Relaxed structures: Fm-3m CeO2(110) on I-42d CuInS2(110)

2 cells of CeO2(110) on 1 of CuInS2(110), with [1-12] along [1-11]; the film is strained by +2.4% and +1.4% in the plane and −1.4% along its normal. The learned potential PET-MAD placed the film on the substrate, for up to three pairs of terminations. DFT then relaxed up to 6 Å on each side of the interface, with the rest of the substrate held and the rest of the film rigid, and the same atoms of each slab alone.

The interface (20 Ce, 12 Cu, 12 In, 40 O and 24 S atoms), relaxed in r2SCAN+rVV10:
108
Lattice="6.7768 0 0 -2.3177 6.3681 0 0 0 53.76" pbc="T T F"
S 1.046 3.769 6.645
S 5.702 0.843 6.769
Cu -0.854 2.984 7.445
In 1.35 5.997 7.377
Cu 2.058 3.312 8.627
S 4.342 3.916 8.714
In 0.067 0.03 8.794
S 2.329 0.976 8.934
S 1.138 4.064 10.62
In 5.593 3.179 10.729
Cu 1.089 6.367 10.729
S 5.591 0.704 10.854
S 2.187 0.704 12.566
Cu 0 0 12.678
In 2.23 3.184 12.678
S 4.546 4.072 12.791
S 5.705 0.888 14.509
In 3.388 0 14.622
Cu -1.159 3.184 14.622
S 1.028 3.888 14.735
S 4.416 3.888 16.453
In 0 0 16.566
Cu 2.23 3.184 16.566
S 2.316 0.888 16.678
S 1.157 4.072 18.396
Cu 3.388 0 18.509
In -1.159 3.184 18.509
S 5.575 0.704 18.622
S 2.187 0.704 20.34
Cu 0 0 20.453
In 2.23 3.184 20.453
S 4.546 4.072 20.565
S 5.705 0.888 22.283
In 3.388 0 22.396
Cu -1.159 3.184 22.396
S 1.028 3.888 22.509
S 4.382 3.921 24.157
In 6.742 0.025 24.386
S 2.295 0.888 24.429
Cu 2.207 3.19 24.382
In -1.104 3.244 26.151
S 1.221 4.01 26.267
Cu 1.003 6.289 26.255
S 5.459 0.776 26.395
S 2.023 0.579 27.988
S 4.454 4.244 28.052
Cu 6.558 0.21 28.341
In 2.396 2.934 28.386
O 1.275 3.753 29.95
O 5.814 0.607 30.103
O 3.594 2.162 30.255
Ce -1.002 2.978 30.345
Ce 1.222 6.177 30.305
O -0.817 5.216 30.538
O 2.36 5.346 32.044
O 2.448 0.651 32.133
O 0.162 2.205 32.066
Ce 2.428 2.961 32.093
Ce -2.121 6.144 32.06
O 4.608 3.726 32.152
O 5.824 0.577 33.965
O 3.556 2.166 34.02
Ce -0.978 2.97 34.026
O 1.284 3.763 33.986
O -0.988 5.353 33.979
Ce 1.252 6.156 34.014
O 2.436 0.58 35.881
O 0.162 2.172 35.881
Ce 2.414 2.969 35.881
O 4.666 3.764 35.881
O 2.392 5.356 35.881
Ce -2.133 6.152 35.881
O 5.824 0.58 37.771
O 3.551 2.172 37.771
Ce -0.974 2.969 37.771
O 1.277 3.764 37.771
O -0.996 5.356 37.771
Ce 1.255 6.152 37.771
O 2.436 0.58 39.661
O 0.162 2.172 39.661
Ce 2.414 2.969 39.661
O 4.666 3.764 39.661
O 2.392 5.356 39.661
Ce -2.133 6.152 39.661
O 5.824 0.58 41.551
O 3.551 2.172 41.551
Ce -0.974 2.969 41.551
O 1.277 3.764 41.551
O -0.996 5.356 41.551
Ce 1.255 6.152 41.551
O 2.435 0.581 43.426
O 0.172 2.167 43.427
Ce 2.416 2.971 43.373
O 4.664 3.765 43.426
O 2.401 5.351 43.427
Ce -2.132 6.155 43.373
O 5.824 0.583 45.315
O 3.545 2.178 45.309
O 1.277 3.767 45.315
O -1.002 5.362 45.309
Ce -0.972 2.968 45.442
Ce 1.257 6.152 45.442
Ce 2.417 2.966 47.011
Ce -2.13 6.15 47.011
O 2.373 0.619 47.143
O 0.249 2.109 47.147
O 4.603 3.803 47.143
O 2.479 5.293 47.147

The strained slab of Fm-3m CeO2(110) alone (20 Ce and 40 O atoms), relaxed in r2SCAN+rVV10:
60
Lattice="6.7768 0 0 -2.3177 6.3681 0 0 0 30.24" pbc="T T F"
O 5.765 0.616 6.679
O 3.637 2.103 6.669
O 1.216 3.798 6.68
O -0.909 5.289 6.671
Ce -0.965 2.963 6.81
Ce 1.263 6.15 6.81
Ce 2.416 2.961 8.412
Ce -2.13 6.144 8.412
O 2.442 0.572 8.516
O 0.161 2.167 8.521
O 4.671 3.754 8.514
O 2.39 5.352 8.519
O 5.825 0.574 10.406
O 3.56 2.16 10.405
Ce -0.971 2.96 10.444
O 1.278 3.758 10.405
O -0.988 5.344 10.404
Ce 1.259 6.144 10.444
O 2.44 0.572 12.288
O 0.166 2.164 12.288
Ce 2.418 2.96 12.288
O 4.669 3.756 12.288
O 2.396 5.348 12.288
Ce -2.129 6.144 12.288
O 5.828 0.572 14.178
O 3.555 2.164 14.178
Ce -0.971 2.96 14.178
O 1.281 3.756 14.178
O -0.993 5.348 14.178
Ce 1.259 6.144 14.178
O 2.44 0.572 16.067
O 0.166 2.164 16.067
Ce 2.418 2.96 16.067
O 4.669 3.756 16.067
O 2.396 5.348 16.067
Ce -2.129 6.144 16.067
O 5.828 0.572 17.957
O 3.555 2.164 17.957
Ce -0.971 2.96 17.957
O 1.281 3.756 17.957
O -0.993 5.348 17.957
Ce 1.259 6.144 17.957
O 2.439 0.572 19.833
O 0.175 2.158 19.833
Ce 2.42 2.962 19.78
O 4.668 3.756 19.833
O 2.405 5.342 19.833
Ce -2.128 6.146 19.78
O 5.828 0.574 21.721
O 3.549 2.169 21.715
O 1.281 3.758 21.721
O -0.999 5.353 21.715
Ce -0.969 2.959 21.848
Ce 1.261 6.144 21.848
Ce 2.421 2.957 23.418
Ce -2.127 6.141 23.418
O 2.377 0.61 23.55
O 4.607 3.795 23.55
O 0.253 2.1 23.554
O 2.483 5.284 23.554
